Relaxed surfaces of ScY3Si4O14 (P2)

Miller indices refer to the conventional cell with roughly a = 6.8 Å, b = 8.9 Å, c = 4.7 Å, beta = 102.0°. A slab's termination, or an adsorbate's site, needn't be the most stable one. Unless it was free, the lattice is the bulk crystal's, which may come from another functional.

A (110) slab (28 O, 2 Sc, 8 Si and 6 Y atoms), relaxed in r2SCAN with the first 18 atoms held:
44
Lattice="4.7137 0 0 -1.4052 11.0687 0 0 0 24.8549" pbc="T T F"
O -0.031 0.551 10.349
O -0.722 5.977 10.304
Si 0.214 4.819 10.983
Si -0.452 10.471 10.95
Sc 3.309 1.791 11.465
Y 2.606 7.335 11.458
O 2.177 0.026 11.807
O 4.014 3.75 11.81
O 3.387 9.41 11.828
O 1.398 5.464 11.889
O 1.934 2.518 12.966
O 4.44 0.972 13.065
O 3.814 6.401 13.135
O 1.22 8.066 13.083
Y 2.606 4.568 13.538
Y 1.903 10.155 13.498
Si 0.95 1.622 13.902
Si 0.284 7.092 14.006
O 1.013 2.178 7.741
O 0.209 7.808 7.676
O 1.878 10.037 7.812
O 2.619 4.422 7.851
Y 3.408 6.397 8.246
Y 4.069 0.912 8.288
Si 1.818 3.265 8.639
Si 1.083 8.851 8.559
O 2.137 7.816 9.34
O 2.848 2.281 9.511
O 0.844 4.01 9.72
O 0.149 9.592 9.706
O 1.768 0.435 14.688
O 1.162 5.932 14.75
O 0.375 2.745 14.957
O -0.382 8.11 15.095
O 3.098 4.257 15.729
O 2.285 9.678 15.658
Si 4.265 3.222 16.322
Si 3.401 8.641 16.353
Sc 1.834 5.556 16.605
Y 2.453 0.04 16.716
O 3.627 1.888 16.975
O 2.682 7.337 16.999
O 0.512 4.188 17.203
O -0.443 9.641 17.285

A (100) slab (56 O, 4 Sc, 16 Si and 12 Y atoms), relaxed in r2SCAN with the first 34 atoms held:
88
Lattice="4.7137 0 0 0 17.6958 0 0 0 28.6014" pbc="T T F"
O 0.079 3.113 12.518
Si 0.953 4.489 12.454
O 0.079 11.961 12.518
Si 0.953 13.337 12.454
O 2.625 1.285 12.714
O 4.683 5.769 12.664
O 2.625 10.133 12.714
O 4.683 14.616 12.664
O 2.603 7.448 12.848
O 2.603 16.296 12.848
Si 1.689 8.8 12.866
Si 1.689 17.648 12.866
O 2.177 4.473 13.513
O 2.177 13.321 13.513
O 0.952 0.118 14.301
Y 3.309 2.705 14.301
Sc 3.309 6.089 14.301
O 0.952 8.966 14.301
Y 3.309 11.553 14.301
Sc 3.309 14.937 14.301
O 4.44 4.473 15.088
O 4.44 13.321 15.088
Si 0.214 8.8 15.735
Si 0.214 17.648 15.735
O 4.014 7.448 15.754
O 4.014 16.296 15.754
O 3.992 1.285 15.888
O 1.934 5.769 15.938
O 3.992 10.133 15.888
O 1.934 14.616 15.938
O 1.825 3.113 16.083
Si 0.95 4.489 16.147
O 1.825 11.961 16.083
Si 0.95 13.337 16.147
O 2.775 0.938 7.567
Y 4.241 2.635 7.904
Sc 0.142 15.034 7.942
O 1.226 3.912 8.198
O 1.387 13.674 8.241
O 1.106 16.59 8.353
Si 1.908 0.302 8.772
O 0.675 1.312 9.195
O 3.247 5.447 9.168
O 3.485 14.721 9.324
Si 2.171 4.319 9.436
O 0.821 7.297 9.537
O 0.814 10.114 9.469
O 3.206 12.13 9.534
Si 2.384 13.449 9.509
O 3.128 2.96 9.688
Si 1.348 8.717 9.989
O 2.864 17.639 10.065
O 2.94 8.714 10.229
Y 3.857 6.761 10.74
Y 3.932 10.62 10.806
O 1.44 4.597 10.889
O 1.588 13.756 10.933
Y 4.131 1.638 11.046
Y 3.886 15.946 11.119
O 0.628 8.762 11.63
O 0.541 17.523 11.738
O 1.362 8.675 16.863
O 1.276 17.61 16.972
Y 2.732 7.098 17.483
Y 2.486 10.486 17.555
O 0.315 4.908 17.669
O 0.463 13.445 17.712
Y 2.685 1.772 17.795
Y 2.761 15.609 17.861
O 3.677 17.562 18.373
O 3.754 8.791 18.537
Si 0.556 17.565 18.612
O 3.489 11.808 18.914
O 1.089 1.266 19.133
O 3.411 3.282 19.067
Si 4.233 4.602 19.093
O 1.083 16.144 19.064
Si 4.446 13.167 19.165
O 3.132 5.873 19.277
O 1.229 10.16 19.407
O 3.37 14.295 19.433
Si 4.709 9.15 19.829
O 0.798 7.742 20.248
O 0.516 4.826 20.361
O 0.677 12.759 20.404
Sc 1.761 6.186 20.659
Y 2.376 11.483 20.697
O 3.842 9.786 21.035

A (20-1) slab (56 O, 4 Sc, 16 Si and 12 Y atoms), relaxed in r2SCAN with the first 38 atoms held:
88
Lattice="8.8479 0 0 0 10.4206 0 0 0 27.3337" pbc="T T F"
O 1.4 5.321 11.494
O 5.735 10.416 11.474
O 0.077 3.009 11.992
O 4.375 8.165 12.047
Si 0.048 4.63 12.092
Si 4.358 9.784 12.081
Y 1.784 1.581 12.163
Y 7.17 1.581 12.163
Si 4.358 3.8 12.244
Sc 2.758 6.792 12.163
Y 6.142 6.792 12.163
Si 0.048 8.954 12.233
O 0.077 0.154 12.333
O 4.375 5.418 12.279
O 1.4 8.262 12.831
O 5.735 3.167 12.852
O 7.563 8.33 12.948
O 3.079 3.176 13.034
O 8.73 4.977 13.667
O 4.173 10.188 13.667
O 3.079 6.779 14.3
O 7.563 1.624 14.385
O 1.4 1.692 14.503
O 5.735 6.787 14.482
O 0.077 9.801 15.001
Si 0.048 1.001 15.1
O 4.375 4.536 15.055
Si 4.358 6.155 15.089
Sc 2.758 3.163 15.171
Y 6.142 3.163 15.171
Si 0.048 5.325 15.242
Y 1.784 8.373 15.171
Y 7.17 8.373 15.171
Si 4.358 0.171 15.253
O 4.375 1.789 15.287
O 0.077 6.946 15.341
O 1.4 4.633 15.839
O 5.735 9.959 15.86
O 3.762 6.608 7.925
O 7.584 9.196 8.387
O 3.017 3.753 8.531
O 1.393 9.242 8.65
O 5.738 3.79 8.747
O 0.04 6.836 8.659
O 4.361 1.423 8.794
Y 2.01 5.585 8.894
Si 0.022 8.453 9.023
Si 4.336 3.072 9.111
O 0.066 3.925 9.089
Y 7.102 5.375 9.108
O 4.353 9.08 9.06
Sc 2.776 0.03 9.242
Y 6.113 0.01 9.2
Si 4.25 7.427 9.201
Si 0.086 2.499 9.749
O 1.406 1.636 9.907
O 7.58 1.674 9.931
O 5.688 6.909 9.865
O 2.988 7.066 10.208
O 8.69 8.527 10.671
O 4.187 3.123 10.775
O 3.091 0.005 11.284
O 7.563 5.208 11.323
O 7.596 4.673 16.008
O 3.058 10.013 16.049
O 8.776 1.554 16.617
O 4.106 6.694 16.62
O 3.074 3.009 17.277
O 7.544 8.233 17.25
O 5.741 3.051 17.4
Si 4.416 2.18 17.51
O 1.364 8.357 17.582
Y 1.761 4.714 18.099
Sc 2.723 9.815 18.112
O 4.417 0.791 18.234
Y 7.207 4.676 18.208
Si 0.067 1.578 18.267
O 0.051 6.135 18.305
Si 4.356 6.816 18.275
Si 8.789 7.8 18.255
O 1.437 0.782 18.634
O 0.141 3.217 18.623
O 5.786 6.15 18.614
O 4.334 8.438 18.605
Y 6.481 9.549 18.63
O 7.549 0.952 18.833
O 3.172 5.973 18.966
O 8.222 8.506 19.573

A (31-1) slab (70 O, 5 Sc, 20 Si and 15 Y atoms), relaxed in r2SCAN with the first 44 atoms held:
110
Lattice="10.0252 0 0 -4.0369 13.0605 0 0 0 26.5371" pbc="T T F"
Si 0.804 1.941 11.76
Si -1.298 8.567 11.754
O 4.288 2.124 11.887
Y 0.406 5.419 11.899
Sc -1.602 11.944 11.902
O 9.212 1.847 11.992
O 2.316 8.673 11.994
O 7.136 8.444 12.071
O -0.708 10.03 12.12
O 1.386 3.394 12.191
O 6.677 4.842 12.241
O 4.776 11.318 12.272
O 2.522 6.023 12.448
O 1.567 0.709 12.51
O -0.494 7.379 12.532
O 0.356 12.55 12.458
O 6.58 1.041 12.697
Y 3.461 4.018 12.728
Y 1.384 10.575 12.712
Si 4.954 0.966 12.816
O 4.676 7.638 12.762
Si 3.053 7.5 12.865
Si 6.511 4.987 13.873
Si 4.576 11.421 13.878
Y 8.214 1.838 14.018
Sc 6.206 8.364 14.02
O -1.965 11.604 14.005
O 0.1 5.093 14.112
O 2.959 11.327 14.111
O 4.919 4.864 14.189
O 7.101 6.449 14.238
O 5.158 12.875 14.309
O 4.461 1.261 14.359
O 2.559 7.738 14.391
O 0.306 2.443 14.566
O -1.86 8.97 14.577
O 5.339 10.19 14.628
O 7.314 3.798 14.65
Y 1.245 0.438 14.846
Y -0.832 6.995 14.831
O 0.327 10.521 14.816
O 2.459 4.058 14.88
Si -1.299 10.446 14.934
Si 0.837 3.92 14.983
O 1.486 0.482 7.904
O 0.687 3.137 7.94
O -0.809 6.847 7.93
O -1.631 9.488 7.991
O 0.564 11.765 8.126
Y -1.653 11.643 8.364
Y -0.183 4.948 8.549
Si 1.563 1.924 8.6
Si -0.726 8.318 8.612
O 3.133 2.398 8.762
O 0.843 8.646 8.884
Si 0.875 12.241 9.612
O 5.616 0.668 9.774
O 6.483 5.883 9.846
Y 2.584 9.272 9.774
Sc 4.642 2.497 9.886
O 1.503 5.597 9.913
O 3.706 7.182 9.93
O 4.585 12.436 9.924
O 6.676 3.191 10.128
O 4.811 9.775 10.083
O 0.965 1.799 10.153
O -1.398 8.153 10.173
O -0.666 12.364 10.18
Si 3.034 5.805 10.295
Y 5.927 7.848 10.425
O -1.234 4.745 10.529
O 1.768 11.164 10.518
Y 7.649 1.084 10.629
O 3.914 4.529 10.594
O -3.088 11.282 10.604
Si 7.133 4.674 10.655
Si 5.316 11.235 10.692
Si 4.297 1.291 16.017
O 7.763 1.294 16.033
Si 2.422 7.689 16.034
O 5.764 7.878 16.029
Sc 4.008 4.671 16.062
Y 1.932 11.256 16.157
O 0.789 7.592 16.308
O 2.7 1.133 16.382
Si 6.606 6.586 16.412
O -1.794 10.866 16.427
O 0.473 4.317 16.502
O 5.131 0.074 16.625
O 4.762 2.757 16.59
O 3.205 6.403 16.581
O 2.927 9.131 16.639
O 5.913 5.251 16.842
O -1.908 6.855 16.826
Y 5.098 9.919 16.887
O 0.062 0.329 16.961
O 3.944 11.81 16.978
Si 8.443 0.326 17.188
Y 7.006 2.811 17.42
Sc 1.564 0.924 18.113
Si 0.147 4.106 18.123
Si -1.916 10.66 18.1
O 8.566 3.917 18.175
Y -0.265 7.45 18.223
O 6.619 10.019 18.287
O 7.858 1.056 18.477
O -0.777 9.554 18.495
O 1.023 2.796 18.576
O -1.839 12.174 18.694
O 0.466 5.559 18.808

A (20-1) slab (112 O, 8 Sc, 32 Si and 24 Y atoms), relaxed in r2SCAN with the first 76 atoms held:
176
Lattice="10.4206 0 0 0 17.6958 0 0 0 27.3337" pbc="T T F"
O 6.787 3.113 11.474
O 1.692 7.448 11.494
O 6.787 11.961 11.474
O 1.692 16.296 11.494
O 4.536 4.473 12.047
O 9.801 8.771 11.992
O 4.536 13.321 12.047
O 9.801 17.619 11.992
Si 6.155 4.489 12.081
Si 1.001 8.8 12.092
Si 6.155 13.337 12.081
Si 1.001 17.648 12.092
Y 8.373 1.677 12.163
Y 3.163 2.705 12.163
Si 0.171 4.489 12.244
Sc 3.163 6.089 12.163
Y 8.373 7.063 12.163
Si 5.325 8.8 12.233
Y 8.373 10.525 12.163
Y 3.163 11.553 12.163
Si 0.171 13.337 12.244
Sc 3.163 14.937 12.163
Y 8.373 15.911 12.163
Si 5.325 17.648 12.233
O 1.789 4.473 12.279
O 6.946 8.771 12.333
O 1.789 13.321 12.279
O 6.946 17.619 12.333
O 4.633 7.448 12.831
O 4.633 16.296 12.831
O 4.702 1.285 12.948
O 9.959 3.113 12.852
O 4.702 10.133 12.948
O 9.959 11.961 12.852
O 9.968 5.769 13.034
O 9.968 14.616 13.034
O 1.348 0.118 13.667
O 6.559 4.675 13.667
O 1.348 8.966 13.667
O 6.559 13.523 13.667
O 3.15 5.769 14.3
O 3.15 14.616 14.3
O 8.416 1.285 14.385
O 8.416 10.133 14.385
O 3.158 3.113 14.482
O 8.484 7.448 14.503
O 3.158 11.961 14.482
O 8.484 16.296 14.503
O 6.172 8.771 15.001
O 6.172 17.619 15.001
O 0.908 4.473 15.055
Si 2.526 4.489 15.089
Si 7.792 8.8 15.1
O 0.908 13.321 15.055
Si 2.526 13.337 15.089
Si 7.792 17.648 15.1
Y 4.744 1.677 15.171
Y 9.955 2.705 15.171
Sc 9.955 6.089 15.171
Y 4.744 7.063 15.171
Si 1.696 8.8 15.242
Y 4.744 10.525 15.171
Y 9.955 11.553 15.171
Sc 9.955 14.937 15.171
Y 4.744 15.911 15.171
Si 1.696 17.648 15.242
Si 6.963 4.489 15.253
O 8.581 4.473 15.287
O 3.317 8.771 15.341
Si 6.963 13.337 15.253
O 8.581 13.321 15.287
O 3.317 17.619 15.341
O 1.004 7.448 15.839
O 1.004 16.296 15.839
O 6.33 3.113 15.86
O 6.33 11.961 15.86
O 8.144 9.533 7.773
O 3.014 13.876 7.925
O 5.624 1.306 8.45
O 0.366 5.663 8.389
O 5.311 10.149 8.485
O 0.151 14.729 8.533
O 3.263 17.666 8.625
O 0.228 3.027 8.735
O 8.323 4.505 8.747
O 5.506 7.418 8.687
O 3.072 8.715 8.719
O 0.143 12.026 8.71
O 5.661 16.313 8.655
Y 7.066 11.293 8.802
O 8.232 13.383 8.761
Y 2.033 15.615 8.833
O 0.155 8.868 8.979
O 5.474 13.253 9.023
Si 4.881 17.672 9.03
Y 1.752 1.6 9.133
Si 9.969 4.461 9.06
Si 4.7 8.798 9.065
Si 8.921 9.001 9.054
Y 1.659 10.647 9.093
Si 9.857 13.419 9.108
O 0.313 17.608 9.102
Y 6.97 2.723 9.168
O 5.518 4.479 9.162
Sc 6.955 6.257 9.199
Y 1.549 7.188 9.232
Si 3.842 13.381 9.208
Sc 6.772 14.794 9.254
O 8.382 7.548 9.743
Si 9.311 17.57 9.774
O 8.516 1.261 9.932
O 3.327 3.102 9.925
Si 4.105 4.483 9.858
O 3.217 12.009 9.9
O 8.436 16.275 9.927
O 3.273 5.803 10.053
O 8.508 10.212 10.089
O 3.475 14.685 10.198
O 4.876 0.166 10.678
O 10.026 4.692 10.719
O 4.781 8.896 10.713
O 9.936 13.55 10.772
O 1.593 1.292 11.334
O 6.758 5.754 11.255
O 1.638 10.089 11.308
O 6.774 14.638 11.313
O 1.059 1.241 16.026
O 6.344 5.79 16.02
O 1.104 10.14 16
O 6.36 14.602 16.079
O 8.336 0.048 16.62
O 3.182 4.702 16.562
O 3.092 13.54 16.614
O 8.241 9.014 16.656
O 9.642 5.837 17.136
O 4.61 1.364 17.244
O 9.845 14.651 17.28
O 9.901 3.161 17.434
O 4.682 7.427 17.407
O 4.601 10.109 17.401
O 9.79 11.95 17.409
Si 9.012 13.331 17.476
Si 3.807 8.722 17.56
O 4.736 16.396 17.59
Si 9.275 4.534 18.126
Sc 6.345 5.946 18.079
Sc 6.163 15.105 18.135
Y 1.148 16.036 18.102
Y 1.038 1.799 18.24
Si 3.26 4.571 18.226
O 2.384 8.76 18.232
Y 0.945 10.448 18.2
Y 6.147 11.571 18.166
O 7.599 13.327 18.172
Si 4.196 0.153 18.28
O 7.643 4.405 18.311
Si 8.236 8.825 18.304
Si 3.148 13.309 18.273
Si 8.418 17.646 18.269
O 2.542 0.021 18.355
Y 6.052 2.445 18.532
Y 0.664 6.767 18.501
O 2.554 3.178 18.624
O 4.886 4.535 18.573
O 2.469 11.875 18.599
O 4.794 13.353 18.586
O 7.612 16.266 18.646
O 10.045 17.563 18.615
O 7.456 7.466 18.679
O 9.855 8.818 18.708
O 7.806 1.301 18.849
O 2.546 5.881 18.8
O 7.493 10.154 18.884
O 2.33 14.511 18.945
O 10.104 5.028 19.409
O 4.973 0.685 19.561
